Relaxed structures: P-3m1 HfS2(0001) on P21/m ZrS3(001)

10 cells of HfS2(0001) on 6 of ZrS3(001), with [1-100] along [1-10]; the film is strained by +0.2% and −1.8% in the plane and +0.7% along its normal. The learned potential PET-MAD placed the film on the substrate, for up to three pairs of terminations. DFT then relaxed up to 6 Å on each side of the interface, with the rest of the substrate held and the rest of the film rigid, and the same atoms of each slab alone.

The interface (40 Hf, 188 S and 36 Zr atoms), relaxed in r2SCAN+rVV10:
264
Lattice="3.6367 5.1429 0 -14.5468 10.2858 0 0 0 61.44" pbc="T T F"
S -2.734 1.978 6.848
S 0.903 1.978 6.848
S -6.364 5.057 6.841
S -2.727 5.057 6.841
S 0.91 5.057 6.841
S -10.007 7.121 6.848
S -6.37 7.121 6.848
S -2.734 7.121 6.848
S -13.637 10.2 6.841
S -10 10.2 6.841
S -6.364 10.2 6.841
S -10.007 12.264 6.848
Zr -0.911 0.947 8.417
Zr -8.184 6.089 8.417
Zr -4.548 6.089 8.417
Zr -0.911 6.089 8.417
Zr -11.821 11.232 8.417
Zr -8.184 11.232 8.417
S -4.546 3.519 9.329
S -0.909 3.518 9.329
S -11.819 8.661 9.329
S -8.183 8.661 9.329
S -4.546 8.661 9.329
S -11.819 13.804 9.329
S -6.365 6.085 10.281
S -2.728 6.085 10.281
S 0.908 6.085 10.281
S -13.639 11.228 10.281
S -10.002 11.228 10.281
S -6.365 11.228 10.281
Zr -2.728 3.515 11.192
Zr 0.909 3.515 11.192
Zr -10.001 8.658 11.192
Zr -6.364 8.658 11.192
Zr -2.727 8.658 11.192
Zr -10.001 13.801 11.192
S -0.909 2.474 12.752
S -4.546 4.537 12.772
S -0.909 4.537 12.772
S 2.728 4.537 12.772
S -8.183 7.617 12.752
S -4.546 7.617 12.752
S -0.909 7.617 12.752
S -11.819 9.68 12.772
S -8.183 9.68 12.772
S -4.546 9.68 12.772
S -11.819 12.76 12.752
S -8.183 12.76 12.752
S -2.728 3.149 15.812
S 0.909 3.149 15.812
S -6.364 6.229 15.792
S -2.727 6.229 15.792
S 0.909 6.229 15.792
S -10.001 8.292 15.812
S -6.364 8.292 15.812
S -2.727 8.292 15.812
S -13.638 11.371 15.792
S -10.001 11.371 15.792
S -6.364 11.371 15.792
S -10.001 13.435 15.812
Zr -0.909 2.108 17.372
Zr -8.183 7.251 17.372
Zr -4.546 7.251 17.372
Zr -0.909 7.251 17.372
Zr -11.819 12.394 17.372
Zr -8.183 12.394 17.372
S -4.546 4.681 18.269
S -0.909 4.681 18.269
S 2.728 4.681 18.269
S -11.819 9.824 18.269
S -8.183 9.824 18.269
S -4.546 9.824 18.269
S -2.728 2.108 19.241
S 0.909 2.108 19.241
S -10.001 7.251 19.241
S -6.364 7.251 19.241
S -2.728 7.251 19.241
S -10.001 12.394 19.241
Zr -6.364 4.681 20.139
Zr -2.728 4.681 20.139
Zr 0.909 4.681 20.139
Zr -13.638 9.823 20.139
Zr -10.001 9.823 20.139
Zr -6.364 9.823 20.139
S -4.546 3.64 21.698
S -0.909 3.64 21.698
S -4.546 5.703 21.718
S -0.909 5.703 21.718
S 2.728 5.703 21.718
S -11.819 8.783 21.698
S -8.183 8.783 21.698
S -4.546 8.783 21.698
S -11.819 10.846 21.718
S -8.183 10.846 21.718
S -4.546 10.846 21.718
S -11.819 13.925 21.698
S -2.728 2.251 24.738
S 0.909 2.251 24.738
S -10.001 7.394 24.738
S -6.364 7.394 24.738
S -2.727 7.394 24.738
S -10.001 12.537 24.738
S -2.727 4.315 24.758
S 0.909 4.315 24.758
S -10.001 9.458 24.758
S -6.364 9.458 24.758
S -2.727 9.458 24.758
S -10.001 14.601 24.758
Zr -4.546 3.274 26.318
Zr -0.909 3.274 26.318
Zr -11.819 8.417 26.318
Zr -8.183 8.417 26.318
Zr -4.546 8.417 26.318
Zr -11.819 13.56 26.318
S -0.907 0.704 27.213
S -8.183 5.845 27.213
S -4.545 5.847 27.217
S -0.907 5.844 27.217
S -11.815 10.989 27.214
S -8.185 10.988 27.213
S -2.724 3.273 28.189
S 0.909 3.274 28.189
S -10.002 8.416 28.188
S -6.364 8.415 28.189
S -2.731 8.415 28.189
S -9.999 13.56 28.188
Zr -6.369 5.848 29.085
Zr -2.727 5.844 29.087
Zr 0.915 5.843 29.085
Zr -13.631 10.991 29.082
Zr -9.999 10.989 29.089
Zr -6.368 10.984 29.081
S -4.553 4.795 30.626
S 2.745 4.799 30.632
S -8.2 6.888 30.639
S -0.904 6.893 30.631
S -0.903 1.726 30.663
S -0.904 4.823 30.679
S -4.548 6.864 30.677
S -11.822 9.954 30.659
S -8.186 9.952 30.657
S -4.548 9.962 30.664
S -11.814 12.025 30.66
S -8.173 12.022 30.654
S -10.087 9.069 33.883
S -6.794 10.604 33.908
S -13.038 11.138 33.923
S -9.748 12.68 33.891
S -1.397 2.907 34.006
S 1.869 4.453 33.968
S -4.267 4.946 34.027
S -1.016 6.494 34.031
S -7.152 6.997 33.951
S -3.887 8.54 33.992
Hf -10.945 10.96 35.338
Hf -7.667 12.506 35.331
Hf 0.688 2.729 35.416
Hf -5.115 6.853 35.448
Hf -8.028 8.907 35.356
Hf -4.751 10.452 35.402
Hf -10.585 14.556 35.374
Hf -2.213 4.79 35.487
Hf 1.057 6.33 35.46
Hf -1.848 8.393 35.477
S -9.253 7.22 36.813
S -12.136 9.249 36.797
S -8.876 10.807 36.791
S -11.766 12.835 36.827
S -0.489 1.003 36.869
S -3.418 3.073 36.927
S -0.131 4.606 36.908
S -6.348 5.158 36.894
S -3.066 6.691 36.924
S -5.987 8.765 36.852
S -1.35 2.925 39.866
S 1.923 4.468 39.866
S -4.26 4.982 39.866
S -0.986 6.525 39.866
S -7.169 7.04 39.866
S -3.896 8.583 39.866
S -10.078 9.097 39.866
S -6.805 10.64 39.866
S -12.988 11.154 39.866
S -9.715 12.697 39.866
Hf 0.717 2.764 41.315
Hf -2.192 4.821 41.315
Hf 1.081 6.364 41.315
Hf -5.102 6.878 41.315
Hf -1.829 8.421 41.315
Hf -8.011 8.935 41.315
Hf -4.738 10.478 41.315
Hf -10.921 10.993 41.315
Hf -7.647 12.536 41.315
Hf -10.557 14.593 41.315
S -0.492 1.059 42.764
S -3.401 3.116 42.764
S -0.128 4.659 42.764
S -6.311 5.173 42.764
S -3.038 6.716 42.764
S -9.22 7.23 42.764
S -5.947 8.773 42.764
S -12.13 9.287 42.764
S -8.857 10.83 42.764
S -11.766 12.887 42.764
S -1.35 2.925 45.793
S 1.923 4.468 45.793
S -4.26 4.982 45.793
S -0.986 6.525 45.793
S -7.169 7.04 45.793
S -3.896 8.583 45.793
S -10.078 9.097 45.793
S -6.805 10.64 45.793
S -12.988 11.154 45.793
S -9.715 12.697 45.793
Hf 0.717 2.764 47.242
Hf -2.192 4.821 47.242
Hf 1.081 6.364 47.242
Hf -5.102 6.878 47.242
Hf -1.829 8.421 47.242
Hf -8.011 8.935 47.242
Hf -4.738 10.478 47.242
Hf -10.921 10.993 47.242
Hf -7.647 12.536 47.242
Hf -10.557 14.593 47.242
S -0.492 1.059 48.691
S -3.401 3.116 48.691
S -0.128 4.659 48.691
S -6.311 5.173 48.691
S -3.038 6.716 48.691
S -9.22 7.23 48.691
S -5.947 8.773 48.691
S -12.13 9.287 48.691
S -8.857 10.83 48.691
S -11.766 12.887 48.691
S -1.332 2.956 51.701
S 1.942 4.499 51.701
S -4.241 5.013 51.701
S -0.968 6.556 51.701
S -7.15 7.07 51.701
S -3.877 8.613 51.701
S -10.06 9.128 51.701
S -6.787 10.67 51.701
S -12.969 11.185 51.701
S -9.696 12.728 51.701
Hf 0.733 2.788 53.15
Hf -2.176 4.845 53.15
Hf 1.097 6.388 53.15
Hf -5.086 6.902 53.15
Hf -1.812 8.445 53.15
Hf -7.995 8.959 53.15
Hf -4.722 10.502 53.15
Hf -10.904 11.017 53.15
Hf -7.631 12.559 53.15
Hf -10.541 14.617 53.15
S -0.472 1.088 54.6
S -3.381 3.145 54.6
S -0.108 4.688 54.6
S -6.291 5.202 54.6
S -3.018 6.745 54.6
S -9.2 7.26 54.6
S -5.927 8.803 54.6
S -12.11 9.317 54.6
S -8.836 10.86 54.6
S -11.746 12.917 54.6

The strained slab of P-3m1 HfS2(0001) alone (40 Hf and 80 S atoms), relaxed in r2SCAN+rVV10:
120
Lattice="3.6367 5.1429 0 -14.5468 10.2858 0 0 0 34.56" pbc="T T F"
S -1.375 2.889 6.97
S 1.896 4.433 6.969
S -4.284 4.945 6.971
S -1.011 6.489 6.971
S -7.192 7.001 6.968
S -3.92 8.544 6.97
S -10.102 9.06 6.963
S -6.829 10.601 6.964
S -13.014 11.118 6.965
S -9.741 12.661 6.962
Hf 0.696 2.724 8.419
Hf -2.214 4.78 8.42
Hf 1.059 6.324 8.424
Hf -5.123 6.837 8.424
Hf -1.851 8.38 8.421
Hf -8.033 8.894 8.416
Hf -4.76 10.437 8.418
Hf -10.944 10.95 8.413
Hf -7.67 12.494 8.412
Hf -10.579 14.551 8.415
S -0.513 1.02 9.867
S -3.424 3.078 9.869
S -0.151 4.62 9.868
S -6.335 5.135 9.868
S -3.061 6.678 9.869
S -9.245 7.193 9.862
S -5.972 8.736 9.866
S -12.152 9.248 9.862
S -8.88 10.792 9.861
S -11.787 12.848 9.864
S -1.351 2.927 12.864
S 1.922 4.47 12.864
S -4.26 4.984 12.864
S -0.987 6.527 12.864
S -7.17 7.041 12.864
S -3.896 8.584 12.864
S -10.079 9.098 12.864
S -6.806 10.641 12.864
S -12.988 11.156 12.864
S -9.715 12.698 12.864
Hf 0.716 2.766 14.313
Hf -2.193 4.823 14.313
Hf 1.08 6.366 14.313
Hf -5.103 6.88 14.313
Hf -1.829 8.423 14.313
Hf -8.012 8.937 14.313
Hf -4.739 10.48 14.313
Hf -10.921 10.994 14.313
Hf -7.648 12.537 14.313
Hf -10.558 14.594 14.313
S -0.493 1.06 15.762
S -3.402 3.118 15.762
S -0.129 4.66 15.762
S -6.311 5.175 15.762
S -3.038 6.718 15.762
S -9.221 7.232 15.762
S -5.948 8.775 15.762
S -12.13 9.289 15.762
S -8.857 10.832 15.762
S -11.767 12.889 15.762
S -1.351 2.927 18.791
S 1.922 4.47 18.791
S -4.26 4.984 18.791
S -0.987 6.527 18.791
S -7.17 7.041 18.791
S -3.896 8.584 18.791
S -10.079 9.098 18.791
S -6.806 10.641 18.791
S -12.988 11.156 18.791
S -9.715 12.698 18.791
Hf 0.716 2.766 20.24
Hf -2.193 4.823 20.24
Hf 1.08 6.366 20.24
Hf -5.103 6.88 20.24
Hf -1.829 8.423 20.24
Hf -8.012 8.937 20.24
Hf -4.739 10.48 20.24
Hf -10.921 10.994 20.24
Hf -7.648 12.537 20.24
Hf -10.558 14.594 20.24
S -0.493 1.06 21.689
S -3.402 3.118 21.689
S -0.129 4.66 21.689
S -6.311 5.175 21.689
S -3.038 6.718 21.689
S -9.221 7.232 21.689
S -5.948 8.775 21.689
S -12.13 9.289 21.689
S -8.857 10.832 21.689
S -11.767 12.889 21.689
S -1.332 2.958 24.699
S 1.941 4.501 24.699
S -4.242 5.015 24.699
S -0.969 6.558 24.699
S -7.151 7.072 24.699
S -3.878 8.615 24.699
S -10.06 9.129 24.699
S -6.787 10.672 24.699
S -12.97 11.186 24.699
S -9.697 12.729 24.699
Hf 0.732 2.789 26.148
Hf -2.177 4.847 26.148
Hf 1.096 6.39 26.148
Hf -5.086 6.904 26.148
Hf -1.813 8.447 26.148
Hf -7.996 8.961 26.148
Hf -4.723 10.504 26.148
Hf -10.905 11.018 26.148
Hf -7.632 12.561 26.148
Hf -10.541 14.618 26.148
S -0.473 1.09 27.598
S -3.382 3.147 27.598
S -0.109 4.69 27.598
S -6.291 5.204 27.598
S -3.018 6.747 27.598
S -9.201 7.261 27.598
S -5.928 8.804 27.598
S -12.11 9.318 27.598
S -8.837 10.861 27.598
S -11.747 12.918 27.598
